Relaxed structures: F-43m GaP(110) on P4/nmm BaHBr(001)

6 cells of GaP(110) on 6 of BaHBr(001), with [1-1-1] along [100]; the film is strained by +1.8% and −4.0% in the plane and +0.5% along its normal. The learned potential PET-MAD placed the film on the substrate, for up to three pairs of terminations. DFT then relaxed up to 6 Å on each side of the interface, with the rest of the substrate held and the rest of the film rigid, and the same atoms of each slab alone.

The interface (36 Ba, 36 Br, 60 Ga, 36 H and 60 P atoms), relaxed in r2SCAN+rVV10:
228
Lattice="9.0355 0 0 0 13.5533 0 0 0 53.76" pbc="T T F"
Br 2.258 0.002 6.712
Br 6.776 0.002 6.712
Br 2.258 4.52 6.712
Br 6.776 4.52 6.712
Br 2.258 9.038 6.712
Br 6.776 9.038 6.712
Ba 0 2.261 7.885
Ba 4.518 2.261 7.885
Ba 0 6.778 7.885
Ba 4.518 6.778 7.885
Ba 0 11.296 7.885
Ba 4.518 11.296 7.885
H 0 0 9.297
H 4.518 0 9.297
H 2.254 2.257 9.297
H 6.771 2.257 9.297
H 0 4.518 9.297
H 4.518 4.518 9.297
H 2.254 6.775 9.297
H 6.771 6.775 9.297
H 0 9.035 9.297
H 4.518 9.035 9.297
H 2.254 11.293 9.297
H 6.771 11.293 9.297
Ba 2.254 0.003 10.715
Ba 6.772 0.003 10.715
Ba 2.254 4.52 10.715
Ba 6.772 4.52 10.715
Ba 2.254 9.038 10.715
Ba 6.772 9.038 10.715
Br 0 2.259 11.8
Br 4.518 2.259 11.8
Br 0 6.777 11.8
Br 4.518 6.777 11.8
Br 0 11.294 11.8
Br 4.518 11.294 11.8
Br 2.259 0 14.091
Br 6.777 0 14.091
Br 2.259 4.518 14.091
Br 6.777 4.518 14.091
Br 2.259 9.036 14.091
Br 6.777 9.036 14.091
Ba 0 2.259 15.187
Ba 4.518 2.259 15.187
Ba 0 6.777 15.187
Ba 4.518 6.777 15.187
Ba 0 11.294 15.187
Ba 4.518 11.294 15.187
H 0 0 16.615
H 4.518 0 16.615
H 2.259 2.259 16.615
H 6.777 2.259 16.615
H 0 4.518 16.615
H 4.518 4.518 16.615
H 2.259 6.777 16.615
H 6.777 6.777 16.615
H 0 9.036 16.615
H 4.518 9.036 16.615
H 2.259 11.294 16.615
H 6.777 11.294 16.615
Ba 2.259 0 18.042
Ba 6.777 0 18.042
Ba 2.259 4.518 18.042
Ba 6.777 4.518 18.042
Ba 2.259 9.036 18.042
Ba 6.777 9.036 18.042
Br 0 2.259 19.139
Br 4.518 2.259 19.139
Br 0 6.777 19.139
Br 4.518 6.777 19.139
Br 0 11.294 19.139
Br 4.518 11.294 19.139
Br 2.259 0 21.429
Br 6.777 0 21.429
Br 2.259 4.518 21.429
Br 6.777 4.518 21.429
Br 2.259 9.036 21.429
Br 6.777 9.036 21.429
Ba 4.538 2.251 22.513
Ba 4.503 6.78 22.501
Ba 9.029 11.296 22.456
Ba 0.003 2.255 22.556
Ba 0.002 6.779 22.564
Ba 4.512 11.298 22.585
H 4.526 0.021 23.934
H 2.307 2.238 23.929
H 6.778 2.231 23.918
H 0.007 4.504 23.865
H 4.52 4.515 23.92
H 2.288 6.787 23.906
H 6.721 6.791 23.909
H 4.505 9.016 23.91
H 9.022 9.12 23.959
H 2.157 11.314 23.963
H 6.851 11.294 23.964
H 0.005 13.484 23.985
Ba 2.294 4.509 25.323
Ba 6.752 4.527 25.322
Ba 6.757 9.02 25.329
Ba 2.253 0.016 25.352
Ba 2.241 9.047 25.391
Ba 6.81 13.535 25.42
Br 0.001 6.709 26.127
Br 4.478 11.291 26.2
Br 0.014 2.365 26.286
Br 4.643 2.201 26.423
Br 4.434 6.848 26.484
Br 8.985 11.216 26.929
P 6.061 5.028 29.24
P 9.022 0.539 29.287
P 2.95 2.868 29.324
P 3 9.566 29.252
P 6.017 11.875 29.291
P 9 7.357 29.352
Ga 8.271 11.951 29.719
Ga 5.177 2.982 29.843
Ga 2.163 0.78 29.911
Ga 8.23 5.26 29.916
Ga 2.172 7.518 29.904
Ga 5.193 9.8 29.862
Ga 8.424 1.552 31.34
Ga 5.424 6.084 31.297
Ga 2.393 10.606 31.316
P 6.109 1.555 31.416
Ga 2.39 3.826 31.398
P 3.112 6.073 31.436
P 6.114 8.346 31.417
Ga 8.433 8.349 31.405
P 0.088 10.597 31.409
Ga 5.431 12.848 31.355
P 3.111 12.861 31.421
P 0.086 3.81 31.464
P 0.076 0.456 33.332
P 3.101 2.704 33.35
P 6.092 4.982 33.313
P 3.088 9.503 33.317
P 6.109 11.742 33.338
Ga 2.391 0.45 33.368
Ga 5.415 2.717 33.361
Ga 8.403 4.977 33.383
P 0.09 7.223 33.358
Ga 2.407 7.244 33.371
Ga 5.4 9.489 33.367
Ga 8.425 11.751 33.352
P 6.115 1.57 35.283
Ga 8.42 1.578 35.282
P 0.091 3.829 35.283
Ga 2.397 3.837 35.282
P 3.103 6.088 35.283
Ga 5.409 6.096 35.282
P 6.115 8.347 35.283
Ga 8.42 8.355 35.282
P 0.091 10.605 35.283
Ga 2.397 10.614 35.282
P 3.103 12.864 35.283
Ga 5.409 12.873 35.282
P 0.091 0.441 37.214
Ga 2.397 0.449 37.214
P 3.103 2.7 37.214
Ga 5.409 2.708 37.214
P 6.115 4.958 37.214
Ga 8.42 4.966 37.214
P 0.091 7.217 37.214
Ga 2.397 7.225 37.214
P 3.103 9.476 37.214
Ga 5.409 9.484 37.214
P 6.115 11.735 37.214
Ga 8.42 11.743 37.214
P 6.115 1.57 39.145
Ga 8.42 1.578 39.145
P 0.091 3.829 39.145
Ga 2.397 3.837 39.145
P 3.103 6.088 39.145
Ga 5.409 6.096 39.145
P 6.115 8.347 39.145
Ga 8.42 8.355 39.145
P 0.091 10.605 39.145
Ga 2.397 10.614 39.145
P 3.103 12.864 39.145
Ga 5.409 12.873 39.145
P 0.091 0.441 41.077
Ga 2.397 0.449 41.076
P 3.103 2.7 41.077
Ga 5.409 2.708 41.076
P 6.115 4.958 41.077
Ga 8.42 4.966 41.076
P 0.091 7.217 41.077
Ga 2.397 7.225 41.076
P 3.103 9.476 41.077
Ga 5.409 9.484 41.076
P 6.115 11.735 41.077
Ga 8.42 11.743 41.076
P 6.102 1.588 43.021
Ga 8.414 1.594 42.979
P 0.078 3.847 43.021
Ga 2.39 3.853 42.979
P 3.09 6.106 43.021
Ga 5.402 6.112 42.979
P 6.102 8.365 43.021
Ga 8.414 8.37 42.979
P 0.078 10.624 43.021
Ga 2.39 10.629 42.979
P 3.09 12.883 43.021
Ga 5.402 12.888 42.979
P 0.081 0.439 44.914
P 3.093 2.698 44.914
P 6.105 4.956 44.914
P 0.081 7.215 44.914
P 3.093 9.474 44.914
P 6.105 11.733 44.914
Ga 2.389 0.443 45.009
Ga 5.401 2.702 45.009
Ga 8.413 4.96 45.009
Ga 2.389 7.219 45.009
Ga 5.401 9.478 45.009
Ga 8.413 11.737 45.009
Ga 8.193 1.894 46.462
Ga 2.17 4.153 46.462
Ga 5.181 6.412 46.462
Ga 8.193 8.671 46.462
Ga 2.17 10.93 46.462
Ga 5.181 13.188 46.462
P 6.004 1.695 47.078
P 9.015 3.954 47.078
P 2.992 6.213 47.078
P 6.004 8.472 47.078
P 9.015 10.731 47.078
P 2.992 12.99 47.078

The strained slab of F-43m GaP(110) alone (60 Ga and 60 P atoms), relaxed in r2SCAN+rVV10:
120
Lattice="9.0355 0 0 0 13.5533 0 0 0 32" pbc="T T F"
P 9.021 0.557 7.091
P 2.998 2.816 7.09
P 6.01 5.075 7.091
P 9.021 7.334 7.091
P 2.998 9.592 7.091
P 6.01 11.852 7.091
Ga 2.175 0.755 7.717
Ga 5.186 3.013 7.716
Ga 8.198 5.272 7.717
Ga 2.174 7.531 7.717
Ga 5.187 9.79 7.717
Ga 8.198 12.049 7.717
Ga 8.428 1.561 9.159
Ga 2.404 3.82 9.159
Ga 5.416 6.078 9.159
Ga 8.428 8.337 9.159
Ga 2.405 10.596 9.159
Ga 5.416 12.855 9.159
P 6.116 1.558 9.255
P 0.092 3.816 9.255
P 3.104 6.075 9.255
P 6.115 8.334 9.255
P 0.092 10.593 9.255
P 3.104 12.852 9.255
P 0.084 0.453 11.152
Ga 2.398 0.455 11.193
P 3.095 2.712 11.151
Ga 5.41 2.713 11.193
P 6.107 4.97 11.152
Ga 8.422 4.972 11.193
P 0.084 7.229 11.152
Ga 2.398 7.231 11.193
P 3.095 9.488 11.152
Ga 5.41 9.49 11.193
P 6.107 11.747 11.151
Ga 8.422 11.749 11.193
P 6.12 1.564 13.104
Ga 8.425 1.573 13.103
P 0.096 3.823 13.104
Ga 2.401 3.832 13.103
P 3.108 6.082 13.104
Ga 5.413 6.09 13.103
P 6.12 8.341 13.104
Ga 8.425 8.349 13.103
P 0.096 10.6 13.104
Ga 2.401 10.608 13.103
P 3.108 12.859 13.104
Ga 5.413 12.867 13.103
P 0.096 0.435 15.035
Ga 2.401 0.443 15.034
P 3.108 2.694 15.035
Ga 5.413 2.702 15.034
P 6.12 4.953 15.035
Ga 8.425 4.961 15.034
P 0.096 7.212 15.035
Ga 2.401 7.22 15.034
P 3.108 9.47 15.035
Ga 5.413 9.479 15.034
P 6.12 11.729 15.035
Ga 8.425 11.738 15.034
P 6.12 1.564 16.966
Ga 8.425 1.573 16.965
P 0.096 3.823 16.966
Ga 2.401 3.832 16.965
P 3.108 6.082 16.966
Ga 5.413 6.09 16.965
P 6.12 8.341 16.966
Ga 8.425 8.349 16.965
P 0.096 10.6 16.966
Ga 2.401 10.608 16.965
P 3.108 12.859 16.966
Ga 5.413 12.867 16.965
P 0.096 0.435 18.897
Ga 2.401 0.443 18.897
P 3.108 2.694 18.897
Ga 5.413 2.702 18.897
P 6.12 4.953 18.897
Ga 8.425 4.961 18.897
P 0.096 7.212 18.897
Ga 2.401 7.22 18.897
P 3.108 9.47 18.897
Ga 5.413 9.479 18.897
P 6.12 11.729 18.897
Ga 8.425 11.738 18.897
P 6.107 1.583 20.842
Ga 8.419 1.588 20.8
P 0.083 3.841 20.842
Ga 2.395 3.847 20.8
P 3.095 6.1 20.842
Ga 5.407 6.106 20.8
P 6.107 8.359 20.842
Ga 8.419 8.365 20.8
P 0.083 10.618 20.842
Ga 2.395 10.624 20.8
P 3.095 12.877 20.842
Ga 5.407 12.883 20.8
P 0.086 0.433 22.734
P 3.098 2.692 22.734
P 6.109 4.951 22.734
P 0.086 7.21 22.734
P 3.098 9.469 22.734
P 6.109 11.727 22.734
Ga 2.394 0.437 22.83
Ga 5.406 2.696 22.83
Ga 8.418 4.955 22.83
Ga 2.394 7.214 22.83
Ga 5.406 9.473 22.83
Ga 8.418 11.732 22.83
Ga 8.198 1.888 24.282
Ga 2.174 4.147 24.282
Ga 5.186 6.406 24.282
Ga 8.198 8.665 24.282
Ga 2.174 10.924 24.282
Ga 5.186 13.183 24.282
P 6.008 1.69 24.899
P 9.02 3.949 24.899
P 2.996 6.207 24.899
P 6.008 8.466 24.899
P 9.02 10.725 24.899
P 2.996 12.984 24.899
